Relaxed structures: P4/mmm K2PtCl4(201) on Immm Rb2PtS2(001)

1 cell of K2PtCl4(201) on 3 of Rb2PtS2(001), with [010] along [010]; the film is strained by +4.2% and +2.2% in the plane and −2.2% along its normal. The learned potential PET-MAD placed the film on the substrate, for up to three pairs of terminations. DFT then relaxed up to 6 Å on each side of the interface, with the rest of the substrate held and the rest of the film rigid, and the same atoms of each slab alone.

The interface (28 Cl, 14 K, 22 Pt, 30 Rb and 30 S atoms), relaxed in r2SCAN+rVV10:
124
Lattice="0 7.2623 0 -10.9245 0 0 0 0 56" pbc="T T F"
Rb -9.104 3.635 7.103
Rb -5.463 3.635 7.103
Rb -1.821 3.635 7.103
Pt -9.11 0.001 8.766
Pt -5.469 0.001 8.766
Pt -1.827 0.001 8.766
S -7.288 1.522 8.764
S -3.646 1.522 8.764
S -0.005 1.522 8.764
S -7.291 5.741 8.764
S -3.649 5.741 8.764
S -0.008 5.741 8.764
Rb -9.111 3.631 10.721
Rb -5.469 3.631 10.721
Rb -1.827 3.631 10.721
Rb -10.923 7.261 11.8
Rb -7.282 7.261 11.8
Rb -3.64 7.261 11.8
S -9.104 2.104 13.699
S -5.462 2.104 13.699
S -1.821 2.104 13.699
Pt -7.283 3.631 13.699
Pt -3.642 3.631 13.699
Pt 0 3.631 13.699
S -9.104 5.158 13.699
S -5.462 5.158 13.699
S -1.821 5.158 13.699
Rb -7.283 0 15.577
Rb -3.642 0 15.577
Rb 0 0 15.577
Rb -9.104 3.631 16.717
Rb -5.462 3.631 16.717
Rb -1.821 3.631 16.717
Pt -9.104 0 18.595
Pt -5.462 0 18.595
Pt -1.821 0 18.595
S -7.283 1.527 18.595
S -3.642 1.527 18.595
S 0 1.527 18.595
S -7.283 5.736 18.595
S -3.642 5.736 18.595
S 0 5.736 18.595
Rb -9.104 3.631 20.473
Rb -5.462 3.631 20.473
Rb -1.821 3.631 20.473
Rb -7.283 0 21.613
Rb -3.642 0 21.613
Rb 0 0 21.613
S -9.104 2.104 23.491
S -5.462 2.104 23.491
S -1.821 2.104 23.491
Pt -7.283 3.631 23.491
Pt -3.642 3.631 23.491
Pt 0 3.631 23.491
S -9.104 5.158 23.491
S -5.462 5.158 23.491
S -1.821 5.158 23.491
Rb -7.302 7.26 25.348
Rb -3.627 7.261 25.406
Rb -0.002 7.26 25.365
Rb -9.121 3.63 26.482
Rb -5.455 3.63 26.527
Rb -1.841 3.63 26.529
S -7.286 1.515 28.344
S -0.02 1.505 28.337
S -7.285 5.74 28.348
S -0.02 5.75 28.342
Pt -5.478 7.259 28.315
Pt -9.119 7.258 28.385
Pt -1.835 7.258 28.439
S -3.66 1.525 28.494
S -3.661 5.729 28.498
Rb -9.069 3.624 30.127
Rb -1.767 3.623 30.348
Rb -5.529 3.619 30.414
K -5.205 7.248 31.268
Cl -10.65 1.68 32.211
Cl -10.652 5.555 32.218
Pt -9.063 7.249 32.368
Cl -7.468 1.65 32.619
Cl -7.468 5.585 32.624
Cl -3.742 1.729 33.284
Cl -3.74 5.516 33.288
K -1.399 7.254 33.946
K -9.238 3.617 34.239
Pt -4.65 7.255 34.613
Cl -5.587 1.643 35.944
K -3.131 3.626 35.932
Cl -5.581 5.606 35.95
K -8.243 7.252 35.957
Cl -0.074 1.711 36.096
Cl -0.049 5.554 36.105
Pt -1.22 7.26 37.286
Cl -2.351 1.658 38.457
Cl -2.3 5.594 38.485
K -10.57 3.627 38.578
K -5.117 7.257 38.581
Cl -7.93 1.658 38.667
Cl -7.872 5.594 38.703
Pt -9.008 7.26 39.87
Cl -10.139 1.658 41.04
Cl -10.088 5.594 41.068
K -7.433 3.627 41.162
K -1.98 7.257 41.165
Cl -4.793 1.658 41.251
Cl -4.736 5.594 41.286
Pt -5.871 7.26 42.453
Cl -6.999 1.661 43.617
Cl -6.979 5.589 43.626
K -4.261 3.619 43.742
K -9.78 7.26 43.769
Cl -1.626 1.654 43.893
Cl -1.625 5.599 43.892
Pt -2.755 7.258 45.071
K -6.458 0 46.162
Cl -3.865 5.585 46.247
Cl -3.859 1.665 46.251
K -1.292 3.629 46.427
Cl -9.209 1.656 46.509
Cl -9.213 5.608 46.505
Pt -10.356 0.001 47.679
Cl -0.562 1.622 48.862
K -9.249 3.637 48.877
Cl -0.565 5.638 48.856

The strained slab of P4/mmm K2PtCl4(201) alone (28 Cl, 14 K and 7 Pt atoms), relaxed in r2SCAN+rVV10:
49
Lattice="0 7.2623 0 -10.9245 0 0 0 0 32" pbc="T T F"
Cl -6.609 1.654 7.006
Cl -6.608 5.595 7.008
K -4.186 7.251 7.158
Pt -7.595 7.255 8.278
K -6.221 3.618 9.41
Cl -8.659 1.637 9.519
Cl -3.106 1.667 9.526
Cl -8.654 5.607 9.519
Cl -3.097 5.603 9.531
K -0.367 7.256 9.668
Pt -4.193 0.004 10.736
Cl -5.309 1.64 11.93
Cl -5.302 5.625 11.93
K -2.73 3.639 12.085
K -8.151 7.252 12.108
Cl -0.079 1.664 12.258
Cl -0.054 5.605 12.271
Pt -1.176 7.261 13.428
Cl -2.307 1.66 14.599
Cl -2.256 5.596 14.627
K -10.526 3.629 14.72
K -5.073 7.259 14.723
Cl -7.886 1.66 14.809
Cl -7.829 5.596 14.845
Pt -8.964 7.261 16.012
Cl -10.095 1.66 17.182
Cl -10.044 5.596 17.21
K -7.389 3.629 17.304
K -1.937 7.259 17.307
Cl -4.75 1.66 17.393
Cl -4.692 5.596 17.428
Pt -5.828 7.261 18.595
Cl -6.955 1.663 19.759
Cl -6.936 5.591 19.768
K -9.737 0 19.911
K -4.217 3.621 19.884
Cl -1.583 1.655 20.035
Cl -1.581 5.601 20.035
Pt -2.711 7.259 21.213
K -6.414 0.002 22.304
Cl -3.815 1.667 22.393
Cl -3.821 5.587 22.389
K -1.248 3.631 22.569
Cl -9.17 5.609 22.648
Cl -9.165 1.657 22.651
Pt -10.312 0.003 23.821
Cl -0.518 1.624 25.005
K -9.205 3.638 25.019
Cl -0.521 5.64 24.998
